Relaxed structures: Fm-3m SrF2(111) on R-3m RbErS2(0001)

2 cells of SrF2(111) on 2 of RbErS2(0001), with [10-1] along [11-20]; the film is strained by −2.0% and −2.0% in the plane and +1.9% along its normal. The learned potential PET-MAD placed the film on the substrate, for up to three pairs of terminations. DFT then relaxed up to 6 Å on each side of the interface, with the rest of the substrate held and the rest of the film rigid, and the same atoms of each slab alone.

The interface (6 Er, 24 F, 6 Rb, 12 S and 12 Sr atoms), relaxed in r2SCAN+rVV10:
60
Lattice="-1.9996 3.4635 0 -5.9989 -3.4635 0 0 0 57.6" pbc="T T F"
Rb -4.022 -0.013 7.279
S -2.006 -1.156 9.342
S -6 -1.152 9.363
Er -1.99 1.16 10.821
Er -4.021 -2.319 10.855
S -3.99 0.008 12.341
S -0.015 -0.006 12.341
Rb -5.999 -1.154 14.659
Rb -2 -1.154 14.659
S -3.999 -2.309 17.003
S -2 1.155 17.003
Er -3.999 0 18.464
Er 0 0 18.464
S -5.999 -1.154 19.924
S -2 -1.154 19.924
Rb -3.999 -2.309 22.268
Rb -2 1.155 22.268
S -4.008 0.002 24.615
S -0.003 0.005 24.601
Er -6.028 -1.163 26.072
Er -1.985 -1.139 26.067
S -4.02 -2.311 27.513
S -1.995 1.165 27.542
Rb -4.026 -0.002 29.51
F -1.973 -1.099 31.582
F -5.843 -1.023 31.708
Sr -1.885 1.263 32.388
Sr -3.916 -2.22 32.57
F -5.938 -3.386 33.334
F -3.866 0.119 33.371
F -3.908 -2.213 35.006
F -1.893 1.259 34.955
Sr -5.912 -3.37 35.852
Sr -3.889 0.107 35.865
F -5.9 -1.055 36.723
F -1.901 -1.055 36.723
F -5.903 -3.362 38.378
F -3.903 0.101 38.378
Sr -5.902 -1.054 39.251
Sr -1.902 -1.054 39.251
F -3.901 -2.209 40.122
F -1.901 1.254 40.122
F -5.903 -1.054 41.777
F -1.903 -1.054 41.777
Sr -3.902 -2.208 42.649
Sr -1.902 1.255 42.649
F -5.9 -3.364 43.52
F -3.901 0.1 43.52
F -3.903 -2.208 45.175
F -1.903 1.255 45.175
Sr -5.899 -3.359 46.05
Sr -3.9 0.105 46.05
F -5.902 -1.056 46.928
F -1.903 -1.056 46.928
F -5.899 -3.365 48.551
F -3.9 0.098 48.551
Sr -5.897 -1.057 49.434
Sr -1.898 -1.057 49.434
F -3.9 -2.213 50.299
F -1.9 1.251 50.299

The strained slab of Fm-3m SrF2(111) alone (24 F and 12 Sr atoms), relaxed in r2SCAN+rVV10:
36
Lattice="-1.9996 3.4635 0 -5.9989 -3.4635 0 0 0 32" pbc="T T F"
F -5.909 -1.049 6.65
F -1.909 -1.049 6.65
Sr -3.911 -2.203 7.517
Sr -1.911 1.261 7.517
F -5.91 -3.357 8.399
F -3.91 0.107 8.399
F -3.911 -2.202 10.021
F -1.911 1.262 10.021
Sr -5.912 -3.356 10.899
Sr -3.912 0.108 10.899
F -5.911 -1.046 11.774
F -1.912 -1.046 11.774
F -5.913 -3.354 13.429
F -3.914 0.11 13.429
Sr -5.913 -1.045 14.301
Sr -1.913 -1.045 14.301
F -3.912 -2.2 15.173
F -1.912 1.263 15.173
F -5.913 -1.045 16.828
F -1.914 -1.045 16.828
Sr -3.913 -2.2 17.7
Sr -1.913 1.264 17.7
F -5.911 -3.355 18.571
F -3.912 0.109 18.571
F -3.914 -2.199 20.226
F -1.914 1.264 20.226
Sr -5.91 -3.35 21.101
Sr -3.911 0.113 21.101
F -5.913 -1.047 21.979
F -1.914 -1.047 21.979
F -5.91 -3.357 23.602
F -3.911 0.107 23.602
Sr -5.908 -1.048 24.485
Sr -1.909 -1.048 24.485
F -3.911 -2.204 25.35
F -1.911 1.26 25.35
